Relaxed surfaces of Ho5Ir4Si10 (P4/mbm)

Miller indices refer to the conventional cell with roughly a = 12.5 Å, c = 4.2 Å. A slab's termination, or an adsorbate's site, needn't be the most stable one. Unless it was free, the lattice is the bulk crystal's, which may come from another functional.

A (001) slab (30 Ho, 24 Ir and 60 Si atoms), relaxed in r2SCAN with the first 38 atoms held:
114
Lattice="12.573 0 0 0 12.573 0 0 0 25.9237" pbc="T T F"
Ho 0 0 11.903
Ir 9.497 0.25 11.903
Si 7.122 0.836 11.903
Si 2.532 2.061 11.903
Si 10.512 2.532 11.903
Ir 0.25 3.076 11.903
Ir 6.536 3.211 11.903
Si 4.225 3.754 11.903
Si 8.819 4.225 11.903
Si 0.836 5.451 11.903
Ir 3.211 6.037 11.903
Ho 6.286 6.286 11.903
Ir 9.362 6.536 11.903
Si 11.737 7.122 11.903
Si 3.754 8.348 11.903
Si 8.348 8.819 11.903
Ir 6.037 9.362 11.903
Ir 12.323 9.497 11.903
Si 2.061 10.041 11.903
Si 10.041 10.512 11.903
Si 5.451 11.737 11.903
Ir 3.076 12.323 11.903
Si 10.599 0.03 14.02
Ho 4.847 1.439 14.02
Si 0.03 1.974 14.02
Ho 8.487 2.2 14.02
Ho 2.2 4.086 14.02
Si 6.317 4.312 14.02
Ho 11.134 4.847 14.02
Si 4.312 6.256 14.02
Si 8.261 6.317 14.02
Ho 1.439 7.725 14.02
Si 6.256 8.261 14.02
Ho 10.373 8.487 14.02
Ho 4.086 10.373 14.02
Si 12.543 10.599 14.02
Ho 7.725 11.134 14.02
Si 1.974 12.543 14.02
Si 7.14 0.854 7.527
Si 0.854 5.433 7.527
Si 11.719 7.14 7.527
Si 5.433 11.719 7.527
Ho 0 0 7.624
Si 2.429 2.026 7.594
Si 10.547 2.429 7.594
Si 4.26 3.857 7.594
Si 8.716 4.26 7.594
Ho 6.286 6.286 7.624
Si 3.857 8.313 7.594
Si 8.313 8.716 7.594
Si 2.026 10.144 7.594
Si 10.144 10.547 7.594
Ir 9.509 0.24 7.806
Ir 0.24 3.064 7.806
Ir 6.527 3.223 7.806
Ir 3.223 6.046 7.806
Ir 9.35 6.527 7.806
Ir 6.046 9.35 7.806
Ir 12.333 9.509 7.806
Ir 3.064 12.333 7.806
Ho 4.833 1.453 9.737
Ho 8.466 2.18 9.734
Ho 2.18 4.107 9.734
Ho 11.12 4.833 9.737
Ho 1.453 7.74 9.737
Ho 10.393 8.466 9.734
Ho 4.107 10.393 9.734
Ho 7.74 11.12 9.737
Si 10.622 0.021 9.816
Si 0.021 1.951 9.816
Si 6.307 4.336 9.816
Si 4.336 6.266 9.816
Si 8.237 6.307 9.816
Si 6.266 8.237 9.816
Si 12.552 10.622 9.816
Si 1.951 12.552 9.816
Ho 0 0 16.053
Si 7.138 0.851 16.129
Si 2.507 2.075 16.139
Si 10.498 2.507 16.139
Si 4.212 3.78 16.139
Si 8.793 4.212 16.139
Si 0.851 5.435 16.129
Ho 6.286 6.286 16.053
Si 11.722 7.138 16.129
Si 3.78 8.361 16.139
Si 8.361 8.793 16.139
Si 2.075 10.066 16.139
Si 10.066 10.498 16.139
Si 5.435 11.722 16.129
Ir 9.507 0.244 16.173
Ir 0.244 3.066 16.173
Ir 6.53 3.221 16.173
Ir 3.221 6.043 16.173
Ir 9.352 6.53 16.173
Ir 6.043 9.352 16.173
Ir 12.329 9.507 16.173
Ir 3.066 12.329 16.173
Ho 4.877 1.41 17.939
Ho 11.163 4.877 17.939
Ho 1.41 7.696 17.939
Ho 7.696 11.163 17.939
Si 10.703 0.015 18.336
Si 0.015 1.87 18.336
Ho 8.473 2.187 18.305
Ho 2.187 4.1 18.305
Si 6.302 4.416 18.336
Si 4.416 6.271 18.336
Si 8.157 6.302 18.336
Si 6.271 8.157 18.336
Ho 10.386 8.473 18.305
Ho 4.1 10.386 18.305
Si 12.558 10.703 18.336
Si 1.87 12.558 18.336

A (321) slab (40 Ho, 32 Ir and 80 Si atoms), relaxed in r2SCAN with the first 61 atoms held:
152
Lattice="15.1581 0 0 -7.0941 16.4029 0 0 0 26.0415" pbc="T T F"
Si 9.204 13.414 11.105
Si 8.519 8.578 11.226
Si 4.028 15.754 11.256
Ho 10.44 2.438 11.399
Ho 6.342 14.07 11.371
Ir 5.401 0.987 11.518
Si 9.774 5.564 11.525
Si -1.187 9.961 11.529
Ho -4.256 10.735 11.513
Si 7.8 11.509 11.468
Si 6.856 6.369 11.617
Ho 5.699 9.021 11.707
Si 4.542 11.673 11.798
Ir 13.092 0.652 11.897
Si 3.599 6.532 11.947
Ho 0.496 7.306 11.902
Si -2.573 8.081 11.886
Si 1.625 12.478 11.89
Ho 5.057 3.972 12.044
Ho 0.959 15.603 12.015
Si 7.371 2.288 12.159
Si 2.879 9.463 12.188
Si 2.195 4.627 12.309
Ir -4.037 13.827 12.444
Si 3.305 1.551 12.533
Ir 3.542 13.723 12.531
Ho -1.237 12.624 12.582
Si -2.144 15.423 12.77
Ir 0.783 10.364 12.921
Si -5.402 15.72 12.988
Ho 0.485 1.947 13.053
Si -0.723 4.577 13.118
Ir 8.251 9.932 13.185
Si 11.178 4.874 13.337
Ho 10.271 7.673 13.524
Si 12.823 2.343 13.573
Ir 5.492 6.573 13.576
Ir -2.087 6.47 13.662
Si 6.839 15.669 13.797
Si 8.757 1.606 13.948
Si 6.155 10.833 13.918
Ho 8.075 4.694 14.091
Ho 3.977 16.325 14.062
Ir 3.036 3.242 14.21
Si 7.409 7.819 14.216
Si -3.551 12.216 14.22
Ho 8.538 12.99 14.204
Si 5.435 13.764 14.159
Si 4.492 8.624 14.308
Ho 3.335 11.276 14.399
Si 2.178 13.928 14.49
Ir 10.727 2.907 14.588
Si 1.234 8.787 14.638
Ho -1.869 9.561 14.593
Si 10.221 10.336 14.578
Si -0.74 14.733 14.582
Ho 5.688 1.455 14.707
Ho 2.692 6.227 14.736
Si 5.006 4.543 14.85
Si 0.515 11.719 14.88
Si -0.17 6.883 15.001
Si 3.887 0.022 7.7
Ho -1.798 13.933 7.948
Ho -0.1 3.242 7.99
Ir -2.11 5.522 8.018
Si 0.597 0.543 8.314
Si -4.618 14.303 8.262
Ir 2.561 1.886 8.372
Si -3.679 11.255 8.541
Ho 8.719 12.001 8.542
Ir 10.34 2.039 8.62
Si 12.205 3.401 8.577
Si 10.883 6.158 8.582
Si 6.296 13.589 8.673
Ho 12.822 0.182 8.898
Si 1.145 7.716 8.954
Ho -1.981 8.458 9.032
Ho 7.567 2.029 9.113
Si 9.638 4.233 9.149
Ho 8.003 6.77 9.076
Si 9.83 9.478 9.088
Si -0.136 5.842 9.216
Si 7.325 9.555 9.202
Ir 8.381 14.786 9.196
Ir 0.601 15.176 9.163
Si 5.902 4.517 9.349
Si 2.68 16.281 9.283
Ho 2.777 4.967 9.429
Si 4.629 2.367 9.473
Ho 3.353 13.336 9.542
Si -1.408 16.271 9.47
Si 5.098 6.783 9.714
Si 3.904 10.355 9.652
Ho 1.076 10.373 9.789
Ir 6.005 11.446 9.835
Ir -1.692 11.571 9.788
Si 0.21 13.089 10.003
Ir 3.148 8.089 10.209
Si -3.422 13.203 10.211
Si 1.439 2.246 10.348
Ir 10.591 7.684 10.437
Si 13.584 2.598 10.539
Ho -4.245 16.123 10.463
Ho 12.633 5.386 10.818
Si 0.02 0.085 10.874
Ir 7.884 4.331 10.883
Ir 0.278 4.204 10.978
Ir -6.412 16.1 15.135
Ir 1.168 15.971 15.223
Si 0.965 3.793 15.262
Ho -3.613 14.897 15.277
Si 2.586 1.264 15.51
Ho 13.327 4.208 15.603
Si -0.646 1.591 15.721
Ir -1.556 12.59 15.692
Si 12.002 6.726 15.881
Ir 5.901 12.189 15.892
Si 8.941 7.168 16.139
Ir 3.05 8.849 16.267
Ir 10.797 8.772 16.255
Ho 7.989 9.885 16.324
Si 11.709 1.431 16.41
Si 10.605 4.605 16.424
Si 5.149 9.94 16.443
Si 3.941 13.511 16.365
Ho 5.711 6.96 16.561
Ho 6.236 15.281 16.67
Si 3.157 15.781 16.746
Si 6.3 3.985 16.767
Ho 8.768 2.071 16.88
Ir 8.328 5.065 16.857
Ir 0.66 5.561 16.892
Si 1.723 10.746 16.882
Si -5.991 14.464 16.924
Si -0.787 10.772 17.04
Ho 1.038 13.525 17.032
Si -0.478 16.122 16.995
Ho -4.114 11.823 17.088
Si 7.901 12.571 17.129
Ho 3.291 3.686 17.202
Si 3.977 0.52 17.426
Si 2.766 6.708 17.433
Ir 5.851 1.868 17.53
Si -2.418 8.736 17.549
Si -1.811 14.214 17.483
Si -1.563 6.174 17.73
Ho 0.413 8.331 17.652
Ir 13.52 2.132 17.763
Si 0.34 3.414 17.787
Ho 1.069 0.701 18.036
Ir -3.985 14.823 18.055
Si 12.282 4.113 18.265

A (110) slab (40 Ho, 32 Ir and 80 Si atoms), relaxed in r2SCAN with the first 88 atoms held:
152
Lattice="8.4669 0 0 0 17.7809 0 0 0 33.1209" pbc="T T F"
Ho 2.117 1.334 12.115
Ho 6.35 1.334 12.115
Si 0 3.264 12.115
Si 4.233 3.264 12.115
Si 0 5.627 12.115
Si 4.233 5.627 12.115
Ho 2.117 7.557 12.115
Ho 6.35 7.557 12.115
Ho 2.117 11.301 12.115
Ho 6.35 11.301 12.115
Ho 2.117 15.371 12.115
Ho 6.35 15.371 12.115
Si 0 9.224 13.312
Si 4.233 9.224 13.312
Si 0 13.336 13.297
Si 4.233 13.336 13.297
Si 0 17.448 13.312
Si 4.233 17.448 13.312
Ir 0 1.998 14.209
Ir 4.233 1.998 14.209
Ho 2.117 4.445 14.15
Ho 6.35 4.445 14.15
Ir 0 6.892 14.209
Ir 4.233 6.892 14.209
Ir 0 11.242 14.562
Ir 4.233 11.242 14.562
Ir 0 15.429 14.562
Ir 4.233 15.429 14.562
Si 2.117 1.375 15.143
Si 6.35 1.375 15.143
Si 2.117 7.516 15.143
Si 6.35 7.516 15.143
Si 2.117 10.308 15.186
Si 6.35 10.308 15.186
Ho 2.117 13.336 15.227
Ho 6.35 13.336 15.227
Si 2.117 16.363 15.186
Si 6.35 16.363 15.186
Si 0 3.248 16.227
Si 4.233 3.248 16.227
Si 0 5.642 16.227
Si 4.233 5.642 16.227
Ho 0 0 16.56
Ho 4.233 0 16.56
Ho 0 8.89 16.56
Ho 4.233 8.89 16.56
Si 0 12.139 16.894
Si 4.233 12.139 16.894
Si 0 14.533 16.894
Si 4.233 14.533 16.894
Si 2.117 1.418 17.935
Si 6.35 1.418 17.935
Ho 2.117 4.445 17.894
Ho 6.35 4.445 17.894
Si 2.117 7.473 17.935
Si 6.35 7.473 17.935
Si 2.117 10.265 17.978
Si 6.35 10.265 17.978
Si 2.117 16.406 17.978
Si 6.35 16.406 17.978
Ir 0 2.352 18.559
Ir 4.233 2.352 18.559
Ir 0 6.539 18.559
Ir 4.233 6.539 18.559
Ir 0 10.889 18.912
Ir 4.233 10.889 18.912
Ir 0 15.783 18.912
Ir 4.233 15.783 18.912
Ho 2.117 13.336 18.971
Ho 6.35 13.336 18.971
Si 0 0.333 19.809
Si 4.233 0.333 19.809
Si 0 4.445 19.824
Si 4.233 4.445 19.824
Si 0 8.557 19.809
Si 4.233 8.557 19.809
Ho 2.117 2.41 21.006
Ho 6.35 2.41 21.006
Ho 2.117 6.48 21.006
Ho 6.35 6.48 21.006
Ho 2.117 10.224 21.006
Ho 6.35 10.224 21.006
Si 0 12.154 21.006
Si 4.233 12.154 21.006
Si 0 14.517 21.006
Si 4.233 14.517 21.006
Ho 2.117 16.447 21.006
Ho 6.35 16.447 21.006
Si 5.098 2.86 7.634
Si 7.603 2.86 7.634
Ho 0.209 0.129 7.86
Ho 4.025 0.129 7.86
Si 0.228 4.73 8.487
Si 4.005 4.73 8.487
Si 2.117 16.02 8.827
Si 2.117 1.92 8.931
Ho 2.117 13.078 8.96
Ho 6.35 13.229 8.963
Si 6.35 1.286 9.235
Si 6.35 7.623 9.177
Si 2.117 7.65 9.23
Si 6.35 16.382 9.181
Si 2.117 10.064 9.348
Si 6.35 10.064 9.322
Ir 0.001 15.443 9.714
Ir 4.233 15.443 9.714
Ir 4.238 11.216 9.83
Ir 8.463 11.216 9.83
Ir 4.238 6.68 9.901
Ir 8.462 6.68 9.901
Ir 4.238 2.084 10.008
Ir 8.463 2.084 10.008
Ho 6.35 4.394 10.206
Ho 2.117 4.448 10.521
Si 0.003 9.044 10.681
Si 4.231 9.044 10.681
Si 4.255 13.351 10.895
Si 8.446 13.351 10.895
Si 4.287 17.483 10.881
Si 8.414 17.483 10.881
Si 4.255 4.46 22.226
Si 8.446 4.46 22.226
Si 4.287 8.592 22.24
Si 8.414 8.592 22.24
Si 0.002 0.154 22.44
Si 4.231 0.154 22.44
Ho 2.117 13.338 22.6
Ho 6.35 13.284 22.915
Ir 4.238 10.974 23.113
Ir 8.463 10.974 23.113
Ir 4.238 15.57 23.22
Ir 8.462 15.57 23.22
Ir 4.237 2.325 23.291
Ir 8.463 2.325 23.291
Ir 0.001 6.553 23.406
Ir 4.233 6.553 23.406
Si 2.117 1.174 23.773
Si 6.35 1.173 23.799
Si 6.35 7.491 23.941
Si 6.35 10.176 23.885
Si 2.117 16.541 23.891
Si 6.35 16.513 23.944
Ho 2.117 4.187 24.161
Ho 6.35 4.338 24.158
Si 2.117 10.809 24.19
Si 2.117 7.13 24.294
Si 0.228 13.621 24.634
Si 4.006 13.621 24.634
Ho 0.208 9.018 25.261
Ho 4.025 9.018 25.261
Si 5.098 11.75 25.486
Si 7.603 11.75 25.486

A (301) slab (40 Ho, 32 Ir and 80 Si atoms), relaxed in r2SCAN with the first 52 atoms held:
152
Lattice="12.573 0 0 0 17.8712 0 0 0 27.1577" pbc="T T F"
Si 6.256 4.488 11.431
Ho 2.2 16.413 11.419
Ir 3.211 1.419 11.523
Si 2.061 7.244 11.656
Ho 1.439 4.111 11.812
Si 0.836 1.007 11.939
Ir 12.323 6.862 12.042
Ir 6.037 6.767 12.138
Si 7.122 12.622 12.24
Ho 7.725 9.518 12.368
Si 8.348 6.385 12.524
Si 12.543 9.141 12.748
Ir 9.497 12.21 12.657
Si 8.819 0.144 12.81
Si 8.261 3.12 12.813
Ho 0 12.034 12.834
Ho 8.487 15.086 12.76
Si 4.312 3.077 12.856
Si 3.754 6.053 12.859
Ho 4.086 8.982 12.909
Si 0.03 14.928 12.92
Ir 3.076 11.858 13.012
Si 4.225 17.684 13.145
Ho 4.847 14.551 13.301
Si 5.451 11.446 13.428
Ir 6.536 17.302 13.531
Ir 0.25 17.207 13.627
Si 11.737 5.191 13.73
Ho 11.134 2.086 13.857
Si 10.512 16.824 14.013
Ir 9.362 4.779 14.146
Si 6.317 1.71 14.237
Ho 10.373 7.655 14.249
Ho 6.286 4.603 14.323
Si 10.041 10.584 14.299
Si 1.974 13.517 14.345
Si 10.599 13.56 14.302
Si 2.532 16.493 14.348
Ho 2.2 1.551 14.398
Si 6.256 7.496 14.41
Ir 3.211 4.427 14.501
Si 2.061 10.253 14.634
Ho 1.439 7.12 14.79
Si 0.836 4.015 14.917
Ir 12.323 9.87 15.02
Ir 6.037 9.775 15.116
Si 7.122 15.631 15.219
Ho 7.725 12.526 15.346
Si 8.348 9.393 15.502
Ir 9.497 15.219 15.635
Ho 8.487 0.224 15.738
Si 12.543 12.15 15.726
Ir 0.39 11.25 7.88
Si 11.805 17.161 7.86
Ho 10.606 1.867 8.05
Ho 11.132 14.144 8.217
Ho 2.264 13.412 8.345
Si 6.075 1.501 8.387
Si 10.269 4.769 8.392
Si 10.651 11.078 8.441
Si 5.099 14.044 8.358
Ho 6.487 16.556 8.503
Ir 9.555 16.745 8.53
Si 2.461 10.551 8.641
Si 2.005 4.377 8.835
Si 10.413 7.116 8.83
Ir 3.33 16.12 8.765
Si 0.905 15.923 8.925
Ho 1.433 1.128 8.999
Si 1.939 6.961 8.974
Ir 12.366 3.784 9.198
Si 8.415 3.363 9.344
Ir 6.069 3.686 9.304
Si 8.345 0.671 9.359
Si 7.142 9.591 9.356
Ho 7.732 6.488 9.618
Ir 9.47 9.196 9.601
Ho 8.305 12.152 9.593
Si 4.309 0.15 9.743
Si 3.794 2.966 9.7
Si 12.433 6.103 9.713
Ho 12.547 9.03 9.836
Si 8.767 15.006 9.807
Ho 4.257 5.864 9.873
Ir 3.061 8.768 10.008
Si 0.023 11.974 9.989
Si 5.44 8.449 10.427
Ho 4.831 11.582 10.352
Si 4.213 14.715 10.421
Ir 6.553 14.28 10.54
Ir 0.233 14.219 10.631
Si 11.716 2.155 10.755
Ho 11.104 16.973 10.899
Si 10.545 10.793 11.053
Si 10.467 13.837 11.073
Ir 9.392 1.788 11.159
Ho 10.348 4.658 11.286
Si 10.042 7.605 11.324
Si 2.006 10.562 11.292
Si 2.456 13.346 11.283
Ho 6.309 1.583 11.388
Si 5.927 16.484 11.366
Si 12.213 0.153 15.792
Si 3.755 9.032 15.833
Ho 0.022 15.054 15.77
Si 8.743 3.291 15.875
Si 8.293 6.075 15.866
Ho 4.061 11.98 15.872
Ir 3.105 14.849 15.999
Si 4.181 2.8 16.085
Si 4.258 5.845 16.104
Ho 4.818 17.536 16.258
Si 5.429 14.483 16.402
Ir 6.52 2.419 16.526
Ir 0.266 2.357 16.618
Si 10.5 1.922 16.737
Si 11.726 8.188 16.731
Ho 11.117 5.056 16.806
Ir 9.348 7.869 17.15
Si 6.309 4.663 17.169
Ho 6.261 7.607 17.322
Ho 10.543 10.774 17.285
Si 2.48 1.632 17.351
Si 6.147 10.534 17.444
Si 10.595 16.487 17.415
Ho 1.445 10.149 17.54
Si 10.08 13.671 17.458
Ho 2.018 4.485 17.565
Ir 3.183 7.441 17.557
Si 0.856 7.046 17.802
Si 2.129 13.274 17.814
Si 2.059 15.967 17.798
Ir 12.356 12.952 17.854
Ir 6.08 12.853 17.96
Si 7.192 0.714 18.233
Si 8.225 9.676 18.184
Ho 7.72 15.51 18.159
Si 4.127 9.521 18.328
Si 8.292 12.26 18.322
Ir 9.616 0.517 18.393
Si 8.747 6.086 18.517
Ir 3.269 17.764 18.628
Ho 0.201 0.081 18.655
Si 4.364 5.559 18.717
Si 11.385 2.593 18.8
Ho 8.551 3.225 18.812
Si 3.983 11.868 18.766
Si 12.361 15.136 18.771
Ho 4.846 2.494 18.941
Ho 4.319 14.771 19.108
Ir 6.676 5.388 19.277
Si 5.519 17.348 19.297

A (321) slab (40 Ho, 32 Ir and 80 Si atoms), relaxed in r2SCAN with the first 61 atoms held:
152
Lattice="15.1581 0 0 -7.0941 16.4029 0 0 0 26.0395" pbc="T T F"
Ir -2.087 6.47 11.036
Si 6.839 15.669 11.17
Si 8.757 1.606 11.321
Si 6.155 10.833 11.291
Ho 3.977 16.325 11.436
Ho 8.075 4.694 11.464
Si 5.435 13.764 11.533
Ir 3.036 3.242 11.583
Si 7.409 7.819 11.589
Si -3.551 12.216 11.593
Ho 8.538 12.99 11.578
Si 4.492 8.624 11.681
Ho 3.335 11.276 11.772
Si 2.178 13.928 11.863
Ir 10.727 2.907 11.962
Si 1.234 8.787 12.012
Ho -1.869 9.561 11.967
Si 10.221 10.336 11.951
Si -0.74 14.733 11.955
Ho 5.688 1.455 12.08
Ho 2.692 6.227 12.109
Si 5.006 4.543 12.224
Si 0.515 11.719 12.253
Si -0.17 6.883 12.374
Ir -6.402 16.082 12.509
Si 0.94 3.806 12.598
Ho -3.602 14.879 12.647
Ir 1.177 15.978 12.595
Si 2.585 1.275 12.834
Ir -1.581 12.619 12.986
Si -0.672 1.572 13.053
Ho 13.278 4.202 13.118
Si 12.071 6.832 13.183
Ir 5.886 12.188 13.25
Si 8.813 7.129 13.402
Si 10.458 4.598 13.638
Ir 3.127 8.829 13.641
Ho 7.906 9.928 13.589
Ir 10.706 8.725 13.727
Si 11.569 1.521 13.862
Si 6.392 3.861 14.012
Si 3.79 13.088 13.983
Ho 8.707 2.177 14.127
Ho 5.711 6.949 14.156
Si 3.07 16.019 14.224
Ir 0.671 5.497 14.274
Si 5.044 10.074 14.281
Si -5.916 14.471 14.285
Ho 6.173 15.245 14.269
Si 2.127 10.879 14.373
Ho 0.97 13.531 14.464
Si 3.99 0.585 14.646
Si 7.856 12.591 14.643
Si -0.187 16.183 14.555
Ir 8.362 5.162 14.653
Si -1.131 11.043 14.703
Ho -4.233 11.817 14.658
Ho 3.323 3.71 14.772
Ho 0.327 8.482 14.8
Si 2.642 6.798 14.915
Si -1.85 13.974 14.945
Si -4.015 13.191 7.473
Si 1.523 2.259 7.774
Ho -4.121 16.12 7.936
Ho 12.703 5.482 8.033
Ir 10.68 7.751 8.067
Si 0.135 0.178 8.347
Si 13.386 2.797 8.388
Ir 0.199 4.133 8.439
Si 9.068 13.49 8.536
Si 8.524 8.429 8.63
Ho 6.332 14.256 8.609
Ir 7.981 4.303 8.689
Si 9.857 5.647 8.676
Si 3.93 15.851 8.74
Ho 10.465 2.435 8.968
Si -1.214 9.954 9.039
Ho -4.293 10.679 9.035
Ho 5.641 9.017 9.14
Ir 5.346 1.041 9.235
Ho 5.214 4.282 9.181
Si 7.29 6.5 9.231
Si -2.491 8.07 9.247
Si 7.428 11.712 9.172
Ir 13.126 0.632 9.264
Si 7.43 2.133 9.334
Si 4.956 11.807 9.262
Si 3.537 6.772 9.419
Si 3.323 2.116 9.508
Si 2.266 4.625 9.537
Ho 0.419 7.216 9.495
Ho 0.997 15.595 9.6
Si 1.533 12.61 9.726
Si 2.733 9.036 9.778
Ho -1.305 12.641 9.803
Ir 3.643 13.701 9.896
Ir -4.05 13.858 9.891
Si -2.16 15.378 10.1
Ir 0.781 10.344 10.273
Si -5.777 15.443 10.29
Si -0.95 4.501 10.401
Ho 0.482 1.989 10.54
Ir 8.221 9.929 10.506
Si 11.207 4.871 10.629
Si 12.811 2.337 10.94
Ir 5.517 6.583 10.946
Ho 10.272 7.663 10.882
Si -2.541 9.196 15.076
Ir 13.495 1.927 15.194
Ho 1.125 0.737 15.339
Ir 5.887 1.834 15.288
Si -1.416 6.07 15.295
Si 0.258 3.503 15.559
Si 12.393 3.906 15.767
Ho 10.91 6.384 15.822
Ir -3.915 14.866 15.751
Si 9.517 8.976 15.885
Ir 3.528 14.457 15.956
Si 8.014 7.061 16.098
Si 6.581 9.438 16.19
Ir 0.69 11.111 16.324
Ir 8.443 11.062 16.342
Ho 5.618 12.145 16.389
Si 1.567 15.758 16.439
Si 2.792 12.202 16.502
Ho 3.315 9.24 16.629
Ho 10.994 1.12 16.724
Si 9.226 3.643 16.651
Si 7.857 1.621 16.793
Ho 6.384 4.397 16.913
Si 3.868 6.28 16.878
Si 13.9 0.295 16.983
Ir 5.89 7.356 16.955
Ir -1.721 7.8 16.97
Si -0.583 13.056 16.951
Si 4.27 1.998 17.08
Si -3.125 13.075 17.095
Ho -1.325 15.793 17.09
Ho 8.675 14.088 17.154
Si 5.534 14.812 17.211
Ho 0.908 5.931 17.265
Si -3.776 8.867 17.358
Si 2.934 0.087 17.548
Si 1.67 2.745 17.474
Si 0.391 8.96 17.514
Ir 3.504 4.137 17.61
Si -4.717 11.172 17.597
Ir 11.287 4.149 17.7
Ho -1.844 10.72 17.787
Si -1.964 5.603 17.86
Ir 0.749 0.656 18.118
Ho -1.208 2.918 18.124

A (100) slab (20 Ho, 16 Ir and 40 Si atoms), relaxed in r2SCAN with the first 26 atoms held:
76
Lattice="8.4669 0 0 0 12.573 0 0 0 27.913" pbc="T T F"
Ir 0 3.076 12.268
Ir 4.233 3.076 12.268
Ho 0 0 12.517
Ho 4.233 0 12.517
Si 2.117 1.974 12.487
Si 6.35 1.974 12.487
Si 2.117 10.599 12.548
Si 6.35 10.599 12.548
Ir 0 9.497 12.767
Ir 4.233 9.497 12.767
Si 0 7.122 13.353
Si 4.233 7.122 13.353
Ho 2.117 4.847 13.956
Ho 6.35 4.847 13.956
Si 2.117 0.03 14.492
Si 6.35 0.03 14.492
Si 0 2.532 14.579
Si 4.233 2.532 14.579
Ho 2.117 8.487 14.718
Ho 6.35 8.487 14.718
Si 0 10.512 15.05
Si 4.233 10.512 15.05
Ir 0 0.25 15.593
Ir 4.233 0.25 15.593
Ir 0 6.536 15.728
Ir 4.233 6.536 15.728
Ho 2.117 1.441 8.089
Si 0.193 3.697 8.256
Si 4.041 3.697 8.256
Ho 2.117 10.184 8.347
Si 2.117 6.711 8.503
Si 6.35 6.713 8.475
Ho 6.35 10.458 8.489
Si 4.294 8.301 8.639
Si 8.406 8.301 8.639
Ir 0.007 5.969 9.267
Ir 4.227 5.969 9.267
Ir 0.051 12.252 9.525
Ir 4.183 12.252 9.525
Si 4.308 2.059 9.99
Si 8.393 2.059 9.99
Ho 6.35 4.054 10.13
Si 6.35 0.475 10.15
Ho 2.117 4.129 10.351
Si 0.008 9.961 10.419
Si 4.226 9.961 10.419
Si 2.117 12.177 10.552
Ho 6.35 7.74 11.208
Ho 2.117 7.765 11.207
Si 4.301 5.436 11.653
Si 8.4 5.436 11.653
Si 0.025 4.239 16.305
Si 4.208 4.239 16.305
Ho 6.35 2.248 16.574
Ho 2.117 2.195 16.657
Si 2.117 5.818 16.669
Si 6.35 5.819 16.678
Si 4.245 8.802 16.715
Si 8.456 8.802 16.715
Ho 6.35 11.093 17.11
Ho 2.117 11.114 17.389
Si 4.256 0.802 17.999
Si 8.444 0.802 17.999
Ir 4.262 3.248 18.485
Ir 8.439 3.248 18.485
Si 2.117 4.28 18.717
Ho 0.01 6.423 18.73
Ho 4.223 6.423 18.73
Si 6.35 4.332 18.773
Ir 4.237 9.465 18.934
Ir 8.464 9.465 18.934
Si 6.35 8.687 19.43
Si 2.117 8.753 19.446
Si 4.827 11.63 19.579
Si 7.873 11.63 19.579
Ho 6.35 1.473 19.904
